Relaxed point defects in AgZn3GaS5 (P1)

Each is one defect in a periodic cell, named by the atoms that it adds and removes. Nearby atoms may have rearranged, and its site needn't be the most stable one. Unless it was free, the lattice is the bulk crystal's, which may come from another functional.

Ag in place of one Zn atom (Ag9Ga8S40Zn23, charge +1, atomic moments summing to 1.5 μB), relaxed in r2SCAN:
80
Lattice="6.336 -3.3391 9.6362 -6.3419 -3.338 9.6397 -0.0105 -13.3333 0.0062" pbc="T T T"
Zn -0.017 -9.998 1.907
Zn 0.019 -3.233 1.883
S 0.905 -7.881 1.961
S 0.9 -1.085 2.033
S -2.328 -13.503 3.84
S -2.492 -6.833 3.822
S 0.707 -4.296 3.83
Zn 0.012 -13.39 3.917
S 0.61 -11.133 3.871
Ag -0.01 -6.669 3.917
Zn -3.121 -14.491 5.792
S 0.829 -14.501 5.84
Zn 3.213 -14.487 5.797
Ga 0.003 -10.062 5.797
Zn -3.167 -7.835 5.787
Zn 3.221 -7.846 5.806
Ga 0.023 -3.341 5.755
S -2.284 -9.983 5.928
S 0.873 -7.941 5.89
S -2.266 -3.32 5.915
S 0.85 -4.514 7.523
S 0.843 -11.195 7.579
S -2.364 -13.339 7.67
Zn -0.027 -13.349 7.745
S 3.985 -13.342 7.674
S -2.353 -6.679 7.652
Zn -0.009 -6.688 7.704
S 3.993 -6.67 7.669
Zn -3.128 -4.479 7.743
Zn -3.145 -11.139 7.752
Zn 3.186 -11.147 7.771
Zn 3.189 -4.48 7.753
Zn -3.213 -14.397 9.59
Zn 3.119 -14.387 9.597
S -5.516 -14.306 9.633
S 0.824 -14.308 9.64
Ag -6.343 -9.993 9.638
Ag -0.028 -9.97 9.62
Zn -3.213 -7.721 9.579
Zn 3.127 -7.723 9.591
S -5.513 -7.615 9.637
S 0.83 -7.61 9.634
Ag -0.014 -3.343 9.605
S -2.544 -16.651 9.691
S 3.788 -16.649 9.701
S -2.546 -9.982 9.689
S 3.794 -9.981 9.706
S -2.332 -13.284 11.435
S 3.99 -13.246 11.437
S -2.32 -6.578 11.41
S 4.019 -6.588 11.434
Zn -0.003 -13.328 11.54
Zn 0.013 -6.599 11.524
Ga -3.156 -11.173 11.551
Ga 3.099 -11.151 11.56
Ga -3.153 -4.47 11.566
Ga 3.184 -4.476 11.574
S 0.82 -11.164 11.675
S 0.901 -4.462 11.694
S -2.333 -16.845 13.477
Zn 0.003 -16.73 13.545
Ag -3.22 -14.459 13.492
S 0.619 -14.476 13.513
Ag 3.135 -14.452 13.483
S -2.363 -10.188 13.468
Zn -0.024 -10.075 13.529
Ag -3.144 -7.771 13.475
S 0.601 -7.808 13.482
Ag 3.118 -7.774 13.477
Ga -0.018 -13.389 15.414
Ga 0.002 -6.715 15.402
S 0.825 -17.875 15.458
S 0.784 -11.212 15.457
S -2.289 -13.346 15.575
S -2.27 -6.653 15.581
S 0.838 -14.515 17.204
S 0.86 -7.844 17.174
Zn -0.023 -16.69 17.357
Zn -0.019 -10.01 17.362
Ag -0.032 -6.665 19.227

Ag in place of one Zn atom (Ag9Ga8S40Zn23, atomic moments summing to 0.8 μB), relaxed in r2SCAN:
80
Lattice="6.336 -3.3391 9.6362 -6.3419 -3.338 9.6397 -0.0105 -13.3333 0.0062" pbc="T T T"
Zn 0.006 -10 1.883
Zn 0.019 -3.232 1.89
S 0.918 -7.892 1.959
S 0.901 -1.083 2.031
S -2.327 -13.505 3.832
S -2.499 -6.803 3.809
S 0.666 -4.301 3.835
Zn 0.014 -13.392 3.909
S 0.607 -11.135 3.864
Ag -0.004 -6.711 3.924
Ga 0.016 -3.337 5.745
Zn -3.121 -14.49 5.787
S 0.83 -14.498 5.834
Zn 3.213 -14.487 5.792
Ga 0.012 -10.062 5.791
Zn 3.236 -7.86 5.798
Zn -3.154 -7.83 5.754
S -2.275 -9.983 5.928
S 0.895 -7.952 5.894
S -2.27 -3.313 5.923
S 0.846 -4.515 7.51
S 0.846 -11.2 7.567
S -2.353 -6.686 7.639
S -2.361 -13.336 7.663
Zn -0.024 -13.35 7.741
S 3.985 -13.342 7.67
Zn -0.007 -6.691 7.694
S 3.994 -6.673 7.663
Zn -3.127 -4.485 7.742
Zn 3.183 -4.481 7.746
Zn -3.141 -11.137 7.752
Zn 3.187 -11.148 7.768
Zn -3.215 -14.399 9.582
Zn 3.121 -14.39 9.596
S -5.513 -14.32 9.61
S 0.827 -14.312 9.631
Ag -0.028 -9.975 9.61
Ag 6.317 -9.991 9.636
Zn -3.214 -7.719 9.574
Zn 3.124 -7.724 9.586
S -5.512 -7.609 9.635
S 0.828 -7.606 9.629
Ag -0.017 -3.355 9.599
S -2.545 -16.654 9.688
S 3.78 -16.653 9.693
S -2.547 -9.98 9.689
S 3.785 -9.985 9.704
S -2.32 -13.29 11.424
S 4.001 -13.245 11.423
S -2.325 -6.581 11.412
S 4.015 -6.578 11.417
Zn 0.006 -13.334 11.532
Ga -3.156 -11.184 11.549
Zn 0.009 -6.604 11.523
Ga 3.105 -11.152 11.574
Ga -3.16 -4.475 11.56
Ga 3.18 -4.478 11.566
S 0.822 -11.173 11.671
S 0.899 -4.467 11.695
S -2.332 -16.85 13.469
Zn 0.004 -16.734 13.542
Ag -3.224 -14.455 13.483
S 0.623 -14.482 13.508
Ag 3.141 -14.443 13.479
S -2.357 -10.196 13.464
Zn -0.017 -10.077 13.522
Ag -3.182 -7.773 13.475
S 0.584 -7.804 13.476
Ag 3.104 -7.732 13.473
Ga -0.004 -13.394 15.41
Ga -0.002 -6.719 15.394
S 0.823 -17.879 15.453
S 0.79 -11.216 15.451
S -2.274 -13.359 15.57
S -2.275 -6.653 15.574
S 0.844 -14.518 17.198
S 0.862 -7.854 17.156
Zn -0.022 -16.688 17.356
Zn -0.017 -10.013 17.359
Ag -0.042 -6.684 19.213
